Relaxed structures from a DFT study of these cases:
- a Si dangling bond (backed by three C) with added F near the interface of Al2O3 on 4H-SiC(0001)
- a Si dangling bond (backed by three C) near the interface of Al2O3 on 4H-SiC(0001)

They can include metastable forms and reference structures, such as a clean host or a free molecule. Learned potentials proposed many of the starting structures, and made any amorphous part.

A periodic cell (Al50C75FH4O81Si75, charge +1), relaxed in r2SCAN:
286
Lattice="11.0974 0 0 -0.4268 11.0892 0 0.2194 0.2714 24.2736" pbc="T T T"
C 8.184 0.772 0.115
C 5.61 9.602 0.141
C 10.327 3.045 0.213
C 7.316 3.719 0.206
C 4.285 4.402 0.16
C 6.492 6.628 0.209
C 3.44 7.475 0.242
C 0.446 8.173 0.204
C 0.066 0.051 0.305
C 5.174 1.484 0.308
C 1.295 5.187 0.339
C 8.687 8.886 0.255
C 2.599 10.437 0.271
C 2.215 2.295 0.364
C 9.466 5.955 0.426
Si 4.749 6.152 0.738
Si 6.491 0.238 0.783
Si 8.606 2.495 0.781
Si 5.61 3.239 0.828
Si 1.712 6.959 0.81
Si 6.905 8.372 0.767
Si 3.956 9.173 0.84
Si 9.001 10.656 0.85
Si 0.459 1.807 0.875
Si 7.736 5.423 0.889
Si 0.888 9.852 0.893
Si 3.491 1.034 0.973
Si 2.642 4.011 0.979
Si 10.709 4.709 1.033
Si 9.924 7.675 0.987
C 6.468 0.275 2.712
C 8.597 2.505 2.721
C 5.601 3.239 2.741
C 4.75 6.187 2.688
C 1.772 6.883 2.709
C 6.929 8.414 2.697
C 3.955 9.169 2.702
C 3.466 1.015 2.826
C 0.488 1.768 2.778
C 2.622 3.967 2.826
C 7.739 5.45 2.78
C 0.953 9.856 2.832
C 9.022 10.652 2.752
C 10.724 4.716 2.87
C 9.897 7.692 2.853
Si 5.223 7.907 3.324
Si 2.301 8.575 3.261
Si 1.749 0.524 3.422
Si 9.857 1.29 3.39
Si 6.89 2.007 3.355
Si 3.917 2.744 3.426
Si 0.911 3.485 3.446
Si 9 4.218 3.422
Si 6.03 4.963 3.376
Si 3.071 5.686 3.382
Si 0.08 6.455 3.44
Si 8.173 7.181 3.399
Si 10.286 9.434 3.435
Si 7.308 10.144 3.365
Si 4.346 10.875 3.389
C 2.59 8.307 5.134
C 5.221 7.896 5.247
C 1.706 0.614 5.324
C 9.832 1.32 5.3
C 6.868 2.02 5.271
C 3.904 2.717 5.312
C 0.902 3.531 5.328
C 9.009 4.252 5.314
C 6.038 4.966 5.279
C 3.107 5.601 5.283
C 0.096 6.494 5.324
C 8.173 7.201 5.296
C 10.12 9.514 5.334
C 7.229 10.164 5.272
C 4.29 10.878 5.287
F 1.27 8.974 5.467
Si 6.415 0.311 5.915
Si 3.449 1.021 5.942
Si 8.554 2.541 5.934
Si 5.605 3.251 5.921
Si 2.635 3.936 5.941
Si 10.714 4.763 5.943
Si 7.732 5.481 5.926
Si 4.778 6.182 5.919
Si 1.858 6.764 5.941
Si 9.86 7.726 5.939
Si 6.894 8.425 5.918
Si 4.021 9.155 5.945
Si 8.872 10.714 5.938
Si 0.423 1.856 5.951
Si 0.51 10.268 6.12
C 6.417 0.31 7.803
C 3.442 1.052 7.816
C 0.448 1.805 7.837
C 8.549 2.539 7.824
C 5.596 3.276 7.808
C 2.605 4.001 7.825
C 10.706 4.758 7.825
C 7.725 5.499 7.808
C 4.744 6.225 7.808
C 1.764 6.961 7.808
C 9.85 7.725 7.808
C 6.857 8.447 7.807
C 3.87 9.182 7.818
C 8.961 10.693 7.827
C 0.843 9.969 7.881
Si 5.156 1.554 8.44
Si 4.316 4.501 8.45
Si 0.454 8.188 8.447
Si 11.081 0.104 8.52
Si 8.102 0.818 8.464
Si 2.171 2.288 8.467
Si 10.255 3.033 8.456
Si 7.292 3.795 8.468
Si 1.319 5.23 8.468
Si 9.425 6.003 8.453
Si 6.45 6.718 8.463
Si 3.464 7.452 8.46
Si 8.556 8.953 8.455
Si 5.585 9.678 8.474
Si 2.591 10.436 8.463
C 5.155 1.566 10.306
C 10.25 3.01 10.333
C 4.313 4.502 10.342
C 9.441 6.02 10.321
C 6.451 6.719 10.347
C 0.472 8.177 10.337
C 8.557 8.958 10.329
C 8.093 0.805 10.354
C 2.18 2.293 10.37
C 7.3 3.816 10.38
C 1.316 5.22 10.367
C 3.445 7.455 10.353
C 5.57 9.67 10.372
C 2.592 10.433 10.36
C 10.696 11.148 10.376
Si 0.456 1.797 10.941
Si 8.531 2.527 10.919
Si 5.602 3.281 10.943
Si 8.963 10.676 10.947
Si 6.383 0.311 10.995
Si 3.471 1.077 10.973
Si 2.612 4.018 10.962
Si 10.674 4.75 10.956
Si 7.77 5.558 11.047
Si 4.751 6.232 10.958
Si 1.741 6.935 10.974
Si 9.843 7.739 10.97
Si 6.858 8.437 11.011
Si 3.863 9.176 10.969
Si 0.89 9.894 10.966
H 0.499 1.771 12.412
H 4.718 6.208 12.448
O 10.572 4.693 12.538
O 6.164 0.354 12.622
O 3.614 1.157 12.644
O 8.414 2.474 12.574
O 5.585 3.204 12.61
O 2.758 4.029 12.639
O 1.822 6.888 12.633
O 9.74 7.915 12.62
O 6.898 8.303 12.608
O 3.744 9.265 12.618
O 0.877 9.684 12.603
O 9.038 10.752 12.575
O 7.99 5.723 12.674
Al 4.239 10.836 13.494
Al 3.98 2.901 13.588
Al 8.105 7.447 13.571
Al 9.345 4.132 13.673
Al 1.995 8.496 13.691
Al 10.172 9.446 13.712
Al 9.563 1.063 13.779
Al 6.892 2.385 13.771
Al 2.548 5.441 13.942
O 10.319 2.644 14.137
O 10.504 11.145 14.401
O 7.956 1.047 14.616
O 5.132 1.952 14.642
O 7.729 3.791 14.602
O 8.696 8.927 14.626
O 2.71 10.169 14.605
O 3.928 4.407 14.736
O 2.873 7.104 14.731
O 0.463 8.753 14.784
O 2.055 1.74 14.856
Al 1.113 11.113 14.886
O 1.256 4.584 14.961
Al 0.703 2.839 15.053
O 9.755 5.259 15.054
O 5.155 10.465 15.14
O 7.61 6.84 15.244
Al 7.929 5.157 15.74
Al 6.689 11.185 15.784
Al 0.128 5.519 15.987
Al 3.828 9.627 16.075
Al 8.146 8.394 16.229
Al 4.751 1.393 16.259
Al 4.448 4.416 16.42
Al 2.845 7.178 16.492
O 10.961 2.403 16.621
O 0.983 6.902 16.647
Al 0.378 8.628 16.611
O 0.597 10.718 16.618
O 6.24 4.403 16.761
O 4.534 8.012 16.826
O 6.409 1.392 16.898
O 2.315 8.902 16.851
O 7.372 10.021 16.903
O 3.476 11.137 17.03
O 4.065 2.795 17.136
O 9.707 8.466 17.152
O 8.887 5.072 17.321
O 3.259 5.549 17.266
Al 0.235 0.977 17.585
O 0.345 4.712 17.638
Al 6.86 2.961 17.69
Al 10.04 3.577 17.744
O 7.297 7.45 17.722
Al 1.921 10.465 17.86
O 8.537 2.63 18.095
Al 5.63 7.777 18.207
O 1.855 1.129 18.389
Al 1.882 5.18 18.407
Al 8.652 6.485 18.365
O 9.662 11.211 18.543
Al 3.3 2.133 18.58
O 0.586 9.078 18.609
Al 7.129 10.309 18.687
O 5.549 9.483 18.885
Al 9.905 9.086 18.971
O 10.66 2.581 19.199
O 2.397 3.572 19.203
Al 9.159 1.455 19.398
O 6.173 3.456 19.354
O 9.836 7.244 19.424
O 2.686 10.023 19.362
O 4.616 1.189 19.466
O 5.366 6.451 19.511
O 7.38 0.81 19.559
O 8.195 9.295 19.613
O 1.696 6.442 19.678
Al 4.31 10.471 19.66
O 8.145 5.509 19.768
Al 1.79 8.416 19.817
Al 6.483 5.112 19.936
Al 1.034 2.817 20.088
Al 5.943 2.034 20.441
O 3.409 8.138 20.565
Al 9.447 6.279 20.92
O 1.529 1.354 21.044
O 10.223 9.698 20.953
Al 4.429 6.887 21.052
O 9.642 1.17 21.205
O 0.671 4.162 21.156
Al 1.505 5.794 21.41
Al 8.536 9.175 21.402
O 4.527 10.333 21.427
Al 11.172 0.257 21.496
O 1.383 9.06 21.511
O 4.439 2.542 21.596
O 3.426 5.461 21.592
O 11.033 6.828 21.742
O 8.3 7.389 21.714
O 7.217 2.33 21.79
O 6.452 5.137 21.778
O 5.745 7.875 21.837
O 9.256 4.676 22.015
Al 3.043 9.32 22.011
O 7.296 10.359 21.953
Al 3.006 1.42 22.11
Al 8.277 0.939 22.371
Al 7.663 3.948 22.51
Al 0.007 8.515 22.518
Al 5.781 9.596 22.451
Al 3.947 4.049 22.595
Al 6.895 6.776 22.552
Al 10.848 4.162 22.709
O 2.761 10.937 23.026
O 3.53 8.009 23.085
O 9.383 9.134 23.119
O 0.416 0.303 23.154
O 2.616 2.789 23.167
O 1.237 5.199 23.194
H 5.356 1.751 23.488
H 9.743 6.285 23.612

A periodic cell (Al50C75FH4O81Si75, charge +1), relaxed in r2SCAN:
286
Lattice="11.0974 0 0 -0.4268 11.0892 0 0.2194 0.2714 24.2736" pbc="T T T"
C 8.168 0.815 0.106
C 10.318 3.104 0.248
C 7.306 3.756 0.213
C 4.272 4.444 0.176
C 6.484 6.661 0.217
C 3.44 7.527 0.239
C 0.432 8.225 0.17
C 8.663 8.937 0.23
C 5.583 9.639 0.161
C 0.048 0.11 0.282
C 5.166 1.527 0.307
C 2.583 10.488 0.264
C 2.203 2.347 0.376
C 1.285 5.251 0.375
C 9.454 5.992 0.429
Si 4.739 6.195 0.748
Si 6.479 0.274 0.784
Si 8.595 2.532 0.787
Si 5.6 3.277 0.836
Si 1.717 7.039 0.804
Si 6.885 8.412 0.77
Si 8.986 10.703 0.831
Si 0.448 1.855 0.887
Si 7.726 5.455 0.9
Si 9.898 7.731 0.935
Si 3.924 9.22 0.875
Si 0.867 9.912 0.854
Si 3.484 1.082 0.971
Si 2.628 4.064 1
Si 10.699 4.765 1.074
C 6.464 0.302 2.711
C 8.59 2.531 2.724
C 5.595 3.274 2.749
C 4.736 6.229 2.696
C 1.795 7.008 2.701
C 6.905 8.444 2.699
C 9.006 10.694 2.734
C 3.469 1.067 2.82
C 0.478 1.822 2.787
C 7.735 5.475 2.8
C 9.863 7.764 2.782
C 3.902 9.218 2.754
C 0.912 9.944 2.756
C 2.605 4.033 2.856
C 10.721 4.805 2.943
Si 0.102 6.609 3.32
Si 5.187 7.951 3.341
Si 1.754 0.571 3.405
Si 9.852 1.315 3.39
Si 6.878 2.025 3.359
Si 3.906 2.795 3.432
Si 6.015 4.999 3.384
Si 3.047 5.771 3.394
Si 8.166 7.216 3.387
Si 2.205 8.721 3.374
Si 10.287 9.491 3.382
Si 7.308 10.167 3.363
Si 4.343 10.918 3.399
Si 0.898 3.526 3.47
Si 8.984 4.226 3.451
C 0.208 6.979 5.171
C 1.774 0.539 5.298
C 9.844 1.306 5.301
C 6.822 1.976 5.273
C 3.888 2.775 5.317
C 8.899 4.094 5.346
C 6.02 4.985 5.286
C 3.037 5.731 5.298
C 8.198 7.206 5.287
C 5.179 7.934 5.26
C 2.214 8.717 5.278
C 10.285 9.562 5.277
C 7.298 10.15 5.272
C 4.315 10.894 5.291
C 0.911 3.437 5.354
F 10.522 5.752 5.571
Si 6.43 0.268 5.917
Si 3.473 1.04 5.929
Si 8.482 2.422 5.949
Si 5.599 3.255 5.925
Si 7.727 5.462 5.934
Si 4.758 6.215 5.924
Si 9.842 7.909 5.92
Si 6.881 8.424 5.912
Si 3.915 9.18 5.917
Si 0.919 9.926 5.926
Si 8.98 10.696 5.924
Si 0.482 1.697 5.951
Si 2.615 3.998 5.955
Si 1.873 7.02 5.967
Si 10.571 4.216 6.133
C 6.433 0.263 7.804
C 3.462 1.021 7.81
C 0.474 1.729 7.837
C 8.552 2.466 7.843
C 5.607 3.246 7.811
C 2.615 3.973 7.829
C 7.733 5.458 7.809
C 4.747 6.199 7.814
C 1.753 6.915 7.828
C 9.876 7.684 7.782
C 6.871 8.408 7.803
C 3.885 9.146 7.812
C 0.91 9.877 7.809
C 8.997 10.634 7.81
C 10.698 4.626 7.901
Si 5.173 1.514 8.437
Si 9.43 5.954 8.442
Si 8.571 8.905 8.448
Si 8.12 0.744 8.468
Si 2.191 2.242 8.463
Si 10.26 2.904 8.529
Si 7.304 3.746 8.475
Si 4.328 4.471 8.453
Si 1.331 5.177 8.469
Si 6.457 6.685 8.463
Si 3.469 7.422 8.469
Si 0.477 8.154 8.454
Si 5.59 9.63 8.466
Si 2.612 10.388 8.457
Si 10.718 11.089 8.453
C 5.174 1.525 10.306
C 4.323 4.462 10.344
C 9.457 5.976 10.31
C 6.463 6.675 10.348
C 0.482 8.133 10.343
C 8.571 8.909 10.321
C 10.723 11.081 10.331
C 8.107 0.745 10.355
C 2.194 2.252 10.367
C 10.262 2.933 10.384
C 7.317 3.77 10.385
C 1.324 5.176 10.366
C 3.452 7.414 10.359
C 5.579 9.621 10.368
C 2.607 10.396 10.359
Si 0.483 1.715 10.943
Si 8.533 2.465 10.934
Si 5.614 3.24 10.944
Si 8.991 10.626 10.929
Si 6.394 0.259 10.995
Si 3.488 1.038 10.971
Si 2.621 3.976 10.962
Si 10.687 4.702 10.957
Si 7.785 5.515 11.044
Si 4.761 6.192 10.96
Si 1.748 6.891 10.976
Si 9.857 7.696 10.971
Si 6.869 8.395 11.006
Si 3.872 9.136 10.97
Si 0.906 9.85 10.959
H 0.544 1.652 12.413
O 10.585 4.677 12.539
H 4.73 6.169 12.45
O 6.165 0.298 12.617
O 3.626 1.126 12.644
O 8.403 2.417 12.583
O 5.592 3.175 12.611
O 2.761 3.997 12.638
O 1.83 6.847 12.636
O 9.748 7.881 12.619
O 6.91 8.265 12.602
O 3.742 9.224 12.621
O 0.884 9.655 12.599
O 9.07 10.723 12.559
O 8.015 5.681 12.673
Al 4.244 10.798 13.489
Al 3.98 2.878 13.59
Al 8.12 7.427 13.572
Al 9.35 4.137 13.675
Al 2.003 8.476 13.689
Al 10.181 9.432 13.704
Al 9.561 1.05 13.765
Al 6.897 2.376 13.785
Al 2.551 5.428 13.935
O 10.322 2.635 14.123
O 10.507 11.135 14.396
O 7.958 1.031 14.619
O 5.139 1.947 14.65
O 7.737 3.782 14.604
O 8.704 8.912 14.618
O 2.712 10.156 14.6
O 3.928 4.397 14.731
O 2.877 7.094 14.731
O 2.058 1.737 14.848
O 0.466 8.733 14.78
Al 1.119 11.108 14.871
Al 0.702 2.835 15.044
O 1.257 4.579 14.957
O 9.758 5.256 15.058
O 5.159 10.442 15.134
O 7.611 6.83 15.243
Al 7.923 5.149 15.746
Al 6.68 11.178 15.784
Al 0.135 5.519 15.982
Al 3.83 9.623 16.073
Al 8.148 8.393 16.224
Al 4.743 1.4 16.266
Al 4.444 4.417 16.417
Al 2.85 7.177 16.491
O 10.961 2.409 16.62
Al 0.381 8.627 16.607
O 0.6 10.71 16.603
O 0.989 6.9 16.652
O 6.237 4.399 16.753
O 4.536 8.011 16.824
O 6.402 1.386 16.901
O 2.318 8.9 16.851
O 7.374 10.021 16.9
O 3.477 11.135 17.022
O 4.056 2.801 17.141
O 9.708 8.471 17.148
O 8.88 5.077 17.325
O 3.26 5.551 17.266
Al 0.237 0.969 17.558
O 0.34 4.72 17.633
Al 6.852 2.959 17.69
Al 10.034 3.586 17.742
O 7.296 7.457 17.72
Al 1.924 10.472 17.85
O 8.532 2.632 18.072
Al 5.63 7.79 18.206
O 1.85 1.133 18.366
Al 1.872 5.201 18.402
Al 8.648 6.491 18.364
O 9.666 11.236 18.537
Al 3.277 2.152 18.585
O 0.585 9.089 18.605
Al 7.123 10.327 18.68
O 5.545 9.498 18.878
Al 9.904 9.093 18.965
O 10.632 2.631 19.223
O 2.376 3.592 19.205
Al 9.151 1.476 19.388
O 6.168 3.474 19.353
O 9.829 7.258 19.422
O 2.688 10.038 19.354
O 4.601 1.214 19.469
O 5.363 6.467 19.512
O 7.37 0.827 19.551
O 8.194 9.318 19.607
O 1.693 6.461 19.678
Al 4.31 10.494 19.654
O 8.141 5.525 19.775
Al 1.794 8.435 19.81
Al 6.479 5.129 19.94
Al 1.008 2.863 20.104
Al 5.921 2.063 20.447
O 3.406 8.158 20.567
Al 9.44 6.3 20.922
O 10.221 9.717 20.948
O 1.519 1.389 21.025
Al 4.432 6.913 21.053
O 9.618 1.18 21.192
O 0.675 4.197 21.192
Al 1.504 5.83 21.42
Al 8.519 9.207 21.396
O 4.524 10.358 21.419
Al 11.157 0.289 21.479
O 1.383 9.089 21.5
O 4.419 2.581 21.599
O 3.418 5.5 21.607
O 11.025 6.856 21.736
O 8.302 7.416 21.722
O 7.201 2.357 21.789
O 6.446 5.161 21.782
O 5.751 7.898 21.833
O 9.251 4.702 22.026
Al 3.039 9.361 22.003
O 7.271 10.38 21.956
Al 2.98 1.465 22.113
Al 8.257 0.962 22.363
Al 7.656 3.972 22.515
Al -0.006 8.55 22.487
Al 5.756 9.614 22.466
Al 3.936 4.085 22.608
Al 6.895 6.801 22.558
Al 10.845 4.217 22.741
O 2.759 10.981 23.016
O 0.401 0.424 23.133
O 3.566 8.08 23.086
O 9.368 9.201 23.096
O 2.6 2.836 23.176
O 1.225 5.264 23.226
H 5.357 1.793 23.486
H 9.733 6.278 23.614

A periodic cell (Al50C75FH4O81Si75, net moment 1 μB), relaxed in r2SCAN:
286
Lattice="11.0974 0 0 -0.4268 11.0892 0 0.2194 0.2714 24.2736" pbc="T T T"
C 8.168 0.782 0.114
C 10.313 3.058 0.212
C 7.302 3.728 0.206
C 4.272 4.425 0.173
C 6.476 6.642 0.215
C 3.425 7.506 0.242
C 0.423 8.188 0.193
C 8.666 8.902 0.231
C 5.574 9.618 0.168
C 2.575 10.471 0.248
C 0.042 0.087 0.255
C 5.167 1.504 0.307
C 1.277 5.209 0.343
C 2.204 2.324 0.368
C 9.445 5.948 0.396
Si 6.478 0.249 0.804
Si 8.597 2.502 0.792
Si 5.601 3.254 0.843
Si 4.736 6.174 0.765
Si 1.709 6.984 0.835
Si 6.879 8.386 0.785
Si 0.451 1.828 0.888
Si 7.721 5.427 0.899
Si 3.916 9.193 0.899
Si 0.87 9.89 0.855
Si 8.989 10.662 0.857
Si 3.486 1.056 0.978
Si 2.631 4.039 1.003
Si 10.693 4.719 1.049
Si 9.884 7.669 0.961
C 6.459 0.287 2.723
C 8.589 2.51 2.724
C 5.594 3.256 2.748
C 4.741 6.211 2.703
C 1.802 6.891 2.693
C 6.879 8.433 2.707
C 0.919 9.998 2.697
C 9.011 10.661 2.747
C 3.476 1.052 2.821
C 0.477 1.806 2.778
C 2.612 3.997 2.845
C 7.715 5.446 2.784
C 9.781 7.673 2.774
C 3.878 9.196 2.766
C 10.705 4.728 2.875
Si 1.753 0.564 3.402
Si 9.859 1.287 3.396
Si 6.886 2.014 3.368
Si 3.912 2.771 3.437
Si 8.994 4.222 3.435
Si 6.015 4.977 3.39
Si 3.055 5.731 3.402
Si 8.126 7.183 3.393
Si 5.17 7.941 3.362
Si 2.157 8.67 3.414
Si 10.302 9.409 3.417
Si 7.312 10.151 3.378
Si 4.338 10.892 3.415
Si 0.896 3.508 3.465
Si 0.055 6.488 3.461
F 0.501 8.189 4.054
C 1.756 0.549 5.301
C 9.858 1.301 5.3
C 6.876 2.023 5.279
C 3.898 2.767 5.319
C 0.906 3.491 5.341
C 8.994 4.231 5.324
C 6.015 4.986 5.29
C 3.045 5.728 5.304
C 8.147 7.199 5.295
C 5.183 7.94 5.276
C 10.246 9.475 5.346
C 7.297 10.158 5.283
C 4.329 10.905 5.305
C 0.037 6.395 5.376
C 2.263 8.699 5.354
Si 6.453 0.303 5.922
Si 3.463 1.038 5.93
Si 0.474 1.769 5.941
Si 8.57 2.518 5.935
Si 5.606 3.263 5.926
Si 2.614 4.003 5.942
Si 7.723 5.48 5.929
Si 4.746 6.224 5.929
Si 9.855 7.699 5.943
Si 6.879 8.434 5.924
Si 0.909 9.915 5.948
Si 8.986 10.678 5.95
Si 10.706 4.706 5.977
Si 1.766 6.953 5.961
Si 3.929 9.182 5.959
C 6.447 0.296 7.811
C 3.464 1.04 7.816
C 0.479 1.769 7.829
C 8.57 2.516 7.828
C 5.611 3.267 7.814
C 2.616 3.998 7.829
C 7.735 5.484 7.814
C 4.75 6.222 7.822
C 1.764 6.944 7.846
C 9.862 7.702 7.823
C 6.874 8.435 7.819
C 0.911 9.904 7.834
C 8.997 10.666 7.833
C 10.713 4.717 7.856
C 3.908 9.177 7.85
Si 5.175 1.538 8.436
Si 4.326 4.495 8.45
Si 8.135 0.792 8.462
Si 2.191 2.272 8.455
Si 10.281 2.992 8.461
Si 7.311 3.777 8.466
Si 1.329 5.218 8.473
Si 9.439 5.981 8.46
Si 6.46 6.708 8.468
Si 3.469 7.45 8.472
Si 0.475 8.174 8.463
Si 8.577 8.932 8.457
Si 5.605 9.664 8.484
Si 2.615 10.41 8.468
Si 10.721 11.13 8.453
C 5.176 1.551 10.309
C 10.27 2.98 10.342
C 4.327 4.488 10.346
C 9.456 5.998 10.332
C 8.573 8.937 10.336
C 10.727 11.116 10.337
C 8.116 0.784 10.356
C 2.198 2.278 10.367
C 7.321 3.797 10.382
C 1.329 5.203 10.377
C 6.467 6.702 10.358
C 3.458 7.442 10.371
C 0.484 8.161 10.36
C 5.591 9.656 10.39
C 2.611 10.423 10.374
Si 0.477 1.758 10.923
Si 8.552 2.503 10.915
Si 5.62 3.267 10.935
Si 8.996 10.656 10.926
Si 6.405 0.297 10.999
Si 3.488 1.065 10.971
Si 2.624 4.001 10.958
Si 10.692 4.725 10.958
Si 7.787 5.538 11.05
Si 4.764 6.217 10.964
Si 1.752 6.917 10.98
Si 9.858 7.72 10.977
Si 6.876 8.421 11.018
Si 3.88 9.164 10.977
Si 0.907 9.881 10.966
H 0.519 1.71 12.398
O 10.589 4.676 12.543
H 4.731 6.185 12.456
O 6.18 0.358 12.631
O 3.629 1.156 12.649
O 8.426 2.451 12.576
O 5.605 3.199 12.607
O 2.771 4.017 12.64
O 1.832 6.87 12.645
O 9.749 7.897 12.632
O 6.91 8.28 12.617
O 3.754 9.257 12.631
O 0.887 9.686 12.613
O 9.071 10.739 12.561
O 8.011 5.692 12.685
Al 4.245 10.835 13.49
Al 4.008 2.91 13.572
Al 8.12 7.43 13.573
Al 9.345 4.128 13.663
Al 2.007 8.492 13.688
Al 10.169 9.443 13.703
Al 9.566 1.059 13.762
Al 6.901 2.366 13.762
Al 2.551 5.439 13.931
O 10.322 2.638 14.136
O 10.489 11.136 14.417
O 7.964 1.036 14.617
O 5.137 1.956 14.645
O 7.733 3.775 14.606
O 8.699 8.918 14.628
O 2.713 10.159 14.613
O 3.934 4.409 14.732
O 2.878 7.101 14.736
O 0.468 8.756 14.786
O 2.041 1.71 14.88
Al 1.103 11.084 14.876
O 1.264 4.574 14.962
Al 0.704 2.827 15.051
O 9.757 5.249 15.055
O 5.152 10.468 15.145
O 7.615 6.83 15.248
Al 7.932 5.146 15.735
Al 6.687 11.186 15.785
Al 0.133 5.512 15.978
Al 3.825 9.624 16.074
Al 8.143 8.391 16.227
Al 4.74 1.389 16.253
Al 4.442 4.412 16.417
Al 2.844 7.175 16.493
O 10.953 2.404 16.626
O 0.98 6.899 16.644
Al 0.373 8.626 16.611
O 0.589 10.693 16.617
O 6.231 4.4 16.761
O 4.534 8.01 16.822
O 6.398 1.388 16.899
O 2.316 8.896 16.863
O 7.366 10.019 16.903
O 3.473 11.133 17.036
O 4.055 2.792 17.134
O 9.7 8.462 17.156
O 8.879 5.071 17.322
O 3.255 5.548 17.268
Al 0.228 0.96 17.557
O 0.338 4.714 17.634
Al 6.846 2.958 17.688
Al 10.03 3.579 17.742
O 7.288 7.451 17.721
Al 1.917 10.461 17.86
O 8.524 2.63 18.08
Al 5.623 7.78 18.207
O 1.84 1.126 18.371
Al 1.872 5.186 18.403
Al 8.642 6.486 18.36
O 9.655 11.227 18.536
Al 3.28 2.134 18.575
O 0.578 9.073 18.613
Al 7.115 10.314 18.684
O 5.534 9.487 18.881
Al 9.897 9.081 18.977
O 10.629 2.615 19.218
O 2.38 3.575 19.196
Al 9.142 1.465 19.389
O 6.161 3.462 19.354
O 9.824 7.242 19.424
O 2.674 10.031 19.37
O 7.363 0.814 19.549
O 4.597 1.199 19.472
O 5.353 6.457 19.512
O 8.18 9.299 19.607
O 1.688 6.445 19.678
Al 4.301 10.479 19.662
O 8.129 5.516 19.765
Al 1.779 8.421 19.821
Al 6.47 5.118 19.94
Al 1.012 2.837 20.088
Al 5.921 2.048 20.447
O 3.394 8.143 20.571
Al 9.431 6.28 20.919
O 10.209 9.706 20.926
O 1.517 1.369 21.022
Al 4.424 6.901 21.057
O 9.61 1.165 21.188
O 0.668 4.174 21.167
Al 1.498 5.803 21.415
Al 8.517 9.187 21.398
O 4.521 10.337 21.424
Al 11.15 0.268 21.462
O 1.368 9.067 21.516
O 4.419 2.568 21.595
O 3.417 5.479 21.6
O 11.021 6.83 21.734
O 8.293 7.396 21.718
O 7.198 2.335 21.788
O 6.443 5.144 21.779
O 5.744 7.882 21.833
O 9.245 4.674 22.002
Al 3.031 9.341 22.011
O 7.269 10.36 21.959
Al 2.982 1.452 22.105
Al 8.258 0.941 22.374
Al 7.652 3.95 22.514
Al -0.005 8.506 22.521
Al 5.753 9.597 22.477
Al 3.936 4.07 22.612
Al 6.887 6.785 22.562
Al 10.837 4.177 22.72
O 2.75 10.967 23.005
O 0.366 0.41 23.12
O 3.555 8.056 23.092
O 9.371 9.174 23.094
O 2.599 2.816 23.171
O 1.226 5.222 23.201
H 5.367 1.768 23.487
H 9.709 6.24 23.583
